Relaxed structures: Pm-3m ScPd3(100) on P-3m1 SrZn2P2(10-11)

4 cells of ScPd3(100) on 2 of SrZn2P2(10-11), with [010] along [1-210]; the film is strained by +2.6% and −0.3% in the plane and −1.0% along its normal. The learned potential PET-MAD placed the film on the substrate, for up to three pairs of terminations. DFT then relaxed up to 6 Å on each side of the interface, with the rest of the substrate held and the rest of the film rigid, and the same atoms of each slab alone.

The interface (28 P, 36 Pd, 12 Sc, 14 Sr and 28 Zn atoms), relaxed in r2SCAN+rVV10:
118
Lattice="4.0681 0 0 0 15.8147 0 0 0 44.8" pbc="T T F"
Zn 4.067 2.962 6.689
Zn 2.033 10.869 6.689
P 2.033 4.123 6.87
P 4.067 12.03 6.87
Sr 4.064 6.363 7.02
Sr 2.03 14.27 7.02
P 4.064 0.695 7.233
P 2.03 8.602 7.233
Zn 2.031 1.736 8.117
Zn 4.065 9.643 8.117
Zn 2.035 4.534 9.301
Zn 0.001 12.442 9.301
P 4.067 5.69 10.022
P 2.033 13.597 10.022
Sr 4.065 0.041 10.243
Sr 2.031 7.949 10.243
P 2.031 2.311 10.452
P 4.066 10.218 10.452
Zn 0 3.449 11.161
Zn 2.034 11.357 11.161
Zn 0 6.146 12.442
Zn 2.034 14.053 12.442
P 2.034 7.266 13.196
P 0 15.174 13.196
Sr 2.034 1.629 13.378
Sr 0 9.536 13.378
P 0 3.899 13.56
P 2.034 11.806 13.56
Zn 2.034 5.019 14.315
Zn 0 12.927 14.315
Zn 2.034 7.715 15.596
Zn 0 15.623 15.596
P 2.034 0.928 16.35
P 0 8.836 16.35
Sr 0 3.198 16.532
Sr 2.034 11.106 16.532
P 2.034 5.468 16.715
P 0 13.376 16.715
Zn 0 6.589 17.469
Zn 2.034 14.496 17.469
Zn 2.034 1.378 18.75
Zn 0 9.285 18.75
P 0 2.498 19.505
P 2.034 10.405 19.505
Sr 2.034 4.768 19.686
Sr 0 12.675 19.686
P 0 7.038 19.868
P 2.034 14.945 19.868
Zn 0 0.251 20.623
Zn 2.034 8.158 20.623
Zn 4.058 2.944 21.901
Zn 2.047 10.852 21.901
P 2.019 4.055 22.673
P 0.018 11.963 22.674
Sr 4.065 6.324 22.862
Sr 2.04 14.233 22.863
P 4.052 0.693 22.995
P 2.053 8.6 22.994
Zn 2.013 1.802 23.734
Zn 0.025 9.709 23.732
Zn 1.968 4.58 25.062
Zn 0.072 12.49 25.063
Sr 3.989 0.036 25.937
P 4.021 5.699 25.9
Sr 2.118 7.943 25.935
P 2.088 13.608 25.903
P 1.88 2.256 26.174
P 0.159 10.162 26.17
Zn 3.842 3.427 26.543
Zn 2.264 11.331 26.534
Pd 3.247 5.585 28.223
Pd 2.877 13.488 28.222
Pd 2.98 1.614 28.367
Pd 3.145 9.522 28.364
Pd 1.056 7.542 28.545
Pd 1.002 15.447 28.542
Pd 1.152 3.635 28.555
Pd 0.906 11.542 28.559
Sc 1.062 5.606 30.349
Sc 0.997 13.515 30.349
Sc 1.041 1.647 30.351
Pd 3.139 3.661 30.379
Pd 3.056 7.566 30.362
Sc 1.017 9.554 30.353
Pd 2.987 11.568 30.38
Pd 3.071 15.473 30.361
Pd 3.071 1.647 32.301
Pd 1.058 3.626 32.323
Pd 3.081 5.607 32.317
Pd 1.032 7.578 32.322
Pd 3.056 9.555 32.302
Pd 1.001 11.533 32.323
Pd 3.046 13.515 32.317
Pd 1.027 15.486 32.322
Sc 1.029 1.645 34.241
Sc 1.029 5.598 34.241
Sc 1.029 9.552 34.241
Sc 1.029 13.506 34.241
Pd 3.064 3.624 34.265
Pd 3.064 7.578 34.265
Pd 3.064 11.532 34.265
Pd 3.064 15.485 34.265
Pd 3.064 1.646 36.238
Pd 1.029 3.622 36.237
Pd 3.064 5.6 36.238
Pd 1.029 7.575 36.237
Pd 3.064 9.553 36.238
Pd 1.029 11.529 36.237
Pd 3.064 13.507 36.238
Pd 1.029 15.482 36.237
Sc 1.031 1.647 38.12
Pd 3.059 3.621 38.132
Sc 1.031 5.601 38.12
Pd 3.059 7.575 38.132
Sc 1.031 9.554 38.12
Pd 3.059 11.529 38.132
Sc 1.031 13.508 38.12
Pd 3.059 15.482 38.132

The slab of P-3m1 SrZn2P2(10-11) alone (28 P, 14 Sr and 28 Zn atoms), relaxed in r2SCAN+rVV10:
70
Lattice="4.0681 0 0 0 15.8147 0 0 0 33.6" pbc="T T F"
Zn 4.067 2.962 6.96
Zn 2.033 10.869 6.96
P 2.033 4.123 7.141
P 4.067 12.03 7.141
Sr 4.064 6.363 7.29
Sr 2.03 14.27 7.29
P 4.064 0.695 7.503
P 2.03 8.602 7.503
Zn 2.031 1.736 8.387
Zn 4.065 9.643 8.387
Zn 2.035 4.534 9.572
Zn 0.001 12.442 9.572
P 4.067 5.69 10.293
P 2.033 13.597 10.293
Sr 4.065 0.041 10.513
Sr 2.031 7.949 10.513
P 2.031 2.311 10.722
P 4.066 10.218 10.722
Zn 0 3.449 11.431
Zn 2.034 11.357 11.431
Zn 0 6.146 12.713
Zn 2.034 14.053 12.713
P 2.034 7.266 13.467
P 0 15.174 13.467
Sr 2.034 1.629 13.649
Sr 0 9.536 13.649
P 0 3.899 13.831
P 2.034 11.806 13.831
Zn 2.034 5.019 14.585
Zn 0 12.927 14.585
Zn 2.034 7.715 15.867
Zn 0 15.623 15.867
P 2.034 0.928 16.621
P 0 8.836 16.621
Sr 0 3.198 16.803
Sr 2.034 11.106 16.803
P 2.034 5.468 16.985
P 0 13.376 16.985
Zn 0 6.589 17.739
Zn 2.034 14.496 17.739
Zn 2.034 1.378 19.021
Zn 0 9.285 19.021
P 0 2.498 19.775
P 2.034 10.405 19.775
Sr 2.034 4.768 19.957
Sr 0 12.675 19.957
P 0 7.038 20.139
P 2.034 14.945 20.139
Zn 0 0.251 20.893
Zn 2.034 8.158 20.893
Zn 0.001 2.936 22.176
Zn 2.035 10.843 22.176
P 2.035 4.063 22.897
P 0.001 11.97 22.897
Sr 0.001 6.352 23.099
Sr 2.035 14.259 23.099
P 0.001 0.7 23.317
P 2.035 8.607 23.317
Zn 2.035 1.831 24.056
Zn 0.001 9.739 24.056
Zn 2.036 4.671 25.227
Zn 0.001 12.578 25.226
P 0.002 5.69 26.108
P 2.035 13.597 26.108
Sr 0.001 0.036 26.335
Sr 2.036 7.944 26.335
P 2.035 2.26 26.477
P 0.002 10.167 26.477
Zn 0.002 3.422 26.623
Zn 2.036 11.329 26.623

The strained slab of Pm-3m ScPd3(100) alone (36 Pd and 12 Sc atoms), relaxed in r2SCAN+rVV10:
48
Lattice="4.0681 0 0 0 15.8147 0 0 0 23.04" pbc="T T F"
Pd 3.067 1.625 6.698
Pd 1.033 3.602 6.702
Pd 3.067 5.578 6.698
Pd 1.033 7.555 6.702
Pd 3.067 9.532 6.698
Pd 1.033 11.509 6.702
Pd 3.067 13.486 6.698
Pd 1.033 15.463 6.702
Sc 1.033 1.624 8.548
Sc 1.033 5.578 8.548
Sc 1.033 9.532 8.548
Sc 1.033 13.485 8.548
Pd 3.067 3.602 8.596
Pd 3.067 7.555 8.596
Pd 3.067 11.509 8.596
Pd 3.067 15.463 8.596
Pd 3.067 1.625 10.524
Pd 1.033 3.601 10.542
Pd 3.067 5.579 10.524
Pd 1.033 7.555 10.542
Pd 3.067 9.532 10.524
Pd 1.033 11.509 10.542
Pd 3.067 13.486 10.524
Pd 1.033 15.462 10.542
Sc 1.033 1.623 12.447
Sc 1.033 5.577 12.447
Sc 1.033 9.531 12.447
Sc 1.033 13.484 12.447
Pd 3.068 3.603 12.471
Pd 3.068 7.556 12.471
Pd 3.068 11.51 12.471
Pd 3.068 15.464 12.471
Pd 3.068 1.625 14.444
Pd 1.032 3.6 14.444
Pd 3.068 5.578 14.444
Pd 1.032 7.553 14.444
Pd 3.068 9.532 14.444
Pd 1.032 11.507 14.444
Pd 3.068 13.486 14.444
Pd 1.032 15.461 14.444
Sc 1.034 1.625 16.327
Pd 3.062 3.6 16.338
Sc 1.034 5.579 16.327
Pd 3.062 7.553 16.338
Sc 1.034 9.533 16.327
Pd 3.062 11.507 16.338
Sc 1.034 13.486 16.327
Pd 3.062 15.461 16.338

The interface (28 P, 36 Pd, 12 Sc, 14 Sr and 28 Zn atoms), relaxed in r2SCAN+rVV10:
118
Lattice="4.0681 0 0 0 15.8147 0 0 0 44.8" pbc="T T F"
Zn 4.067 2.962 6.58
Zn 2.033 10.869 6.58
P 2.033 4.123 6.762
P 4.067 12.03 6.762
Sr 4.064 6.363 6.911
Sr 2.03 14.27 6.911
P 4.064 0.695 7.124
P 2.03 8.602 7.124
Zn 2.031 1.736 8.008
Zn 4.065 9.643 8.008
Zn 2.035 4.534 9.193
Zn 0.001 12.442 9.193
P 4.067 5.69 9.914
P 2.033 13.597 9.914
Sr 4.065 0.041 10.134
Sr 2.031 7.949 10.134
P 2.031 2.311 10.343
P 4.066 10.218 10.343
Zn 0 3.449 11.052
Zn 2.034 11.357 11.052
Zn 0 6.146 12.334
Zn 2.034 14.053 12.334
P 2.034 7.266 13.088
P 0 15.174 13.088
Sr 2.034 1.629 13.27
Sr 0 9.536 13.27
P 0 3.899 13.452
P 2.034 11.806 13.452
Zn 2.034 5.019 14.206
Zn 0 12.927 14.206
Zn 2.034 7.715 15.488
Zn 0 15.623 15.488
P 2.034 0.928 16.242
P 0 8.836 16.242
Sr 0 3.198 16.424
Sr 2.034 11.106 16.424
P 2.034 5.468 16.606
P 0 13.376 16.606
Zn 0 6.589 17.36
Zn 2.034 14.496 17.36
Zn 2.034 1.378 18.642
Zn 0 9.285 18.642
P 0 2.498 19.396
P 2.034 10.405 19.396
Sr 2.034 4.768 19.578
Sr 0 12.675 19.578
P 0 7.038 19.76
P 2.034 14.945 19.76
Zn 0 0.251 20.514
Zn 2.034 8.158 20.514
Zn 0.003 2.962 21.767
Zn 2.037 10.877 21.822
P 2.038 4.051 22.545
P 0.003 12.031 22.601
Sr 0.004 6.344 22.712
Sr 2.038 14.258 22.792
P 0.004 0.743 22.916
P 2.038 8.594 22.854
Zn 0.005 9.699 23.541
Zn 2.039 1.878 23.685
Zn 2.041 4.544 24.92
Zn 0.005 12.513 25.038
P 0.008 5.663 25.673
Sr 0.007 0.054 25.766
Sr 2.042 7.933 25.883
P 0.008 10.187 25.863
P 2.04 13.7 26.05
P 2.042 2.229 26.301
Zn 2.042 11.273 26.506
Zn 0.01 3.516 26.665
Pd 2.05 15.27 28.267
Pd 2.05 3.563 28.422
Sc 0.015 5.698 28.529
Sc 0.018 13.304 28.52
Sc 0.015 9.617 28.597
Sc 0.018 1.562 28.724
Pd 2.05 7.613 28.753
Pd 2.051 11.462 28.904
Pd 2.051 1.516 30.41
Pd 0.017 3.568 30.399
Pd 2.051 5.473 30.411
Pd 0.017 15.382 30.381
Pd 0.017 7.504 30.539
Pd 2.051 13.544 30.511
Pd 2.051 9.484 30.632
Pd 0.017 11.508 30.637
Pd 2.051 3.525 32.408
Sc 0.017 1.58 32.461
Sc 0.017 5.494 32.468
Pd 2.051 7.456 32.466
Sc 0.017 9.475 32.535
Pd 2.051 11.509 32.491
Sc 0.017 13.502 32.506
Pd 2.051 15.454 32.454
Pd 2.05 1.583 34.396
Pd 0.018 3.561 34.394
Pd 2.05 5.537 34.396
Pd 0.018 7.514 34.394
Pd 2.05 9.491 34.396
Pd 0.018 11.468 34.394
Pd 2.05 13.444 34.396
Pd 0.018 15.422 34.394
Pd 2.051 3.561 36.33
Pd 2.051 7.515 36.33
Pd 2.051 11.469 36.33
Pd 2.051 15.422 36.33
Sc 0.019 1.584 36.407
Sc 0.019 5.538 36.407
Sc 0.019 9.491 36.407
Sc 0.019 13.445 36.407
Pd 2.05 1.584 38.233
Pd 0.017 3.56 38.227
Pd 2.05 5.538 38.233
Pd 0.017 7.514 38.227
Pd 2.05 9.491 38.233
Pd 0.017 11.468 38.227
Pd 2.05 13.445 38.233
Pd 0.017 15.421 38.227

The strained slab of Pm-3m ScPd3(100) alone (36 Pd and 12 Sc atoms), relaxed in r2SCAN+rVV10:
48
Lattice="4.0681 0 0 0 15.8147 0 0 0 23.04" pbc="T T F"
Pd 2.054 3.584 6.698
Pd 2.054 7.537 6.698
Pd 2.054 11.491 6.698
Pd 2.054 15.445 6.698
Sc 0.021 1.607 6.796
Sc 0.021 5.561 6.796
Sc 0.021 9.514 6.796
Sc 0.021 13.468 6.796
Pd 2.054 1.607 8.591
Pd 0.021 3.584 8.594
Pd 2.054 5.56 8.591
Pd 0.021 7.537 8.594
Pd 2.054 9.514 8.591
Pd 0.021 11.491 8.594
Pd 2.054 13.468 8.591
Pd 0.021 15.445 8.594
Sc 0.021 1.607 10.595
Pd 2.055 3.583 10.563
Sc 0.021 5.561 10.595
Pd 2.055 7.537 10.563
Sc 0.021 9.514 10.595
Pd 2.055 11.491 10.563
Sc 0.021 13.468 10.595
Pd 2.055 15.445 10.563
Pd 2.054 1.607 12.501
Pd 0.021 3.584 12.499
Pd 2.054 5.56 12.501
Pd 0.021 7.538 12.499
Pd 2.054 9.514 12.501
Pd 0.021 11.491 12.499
Pd 2.054 13.468 12.501
Pd 0.021 15.445 12.499
Pd 2.054 3.585 14.435
Pd 2.054 7.538 14.435
Pd 2.054 11.492 14.435
Pd 2.054 15.446 14.435
Sc 0.022 1.607 14.512
Sc 0.022 5.561 14.512
Sc 0.022 9.515 14.512
Sc 0.022 13.468 14.512
Pd 2.054 1.607 16.339
Pd 0.021 3.583 16.332
Pd 2.054 5.561 16.339
Pd 0.021 7.537 16.332
Pd 2.054 9.515 16.339
Pd 0.021 11.491 16.332
Pd 2.054 13.468 16.339
Pd 0.021 15.444 16.332
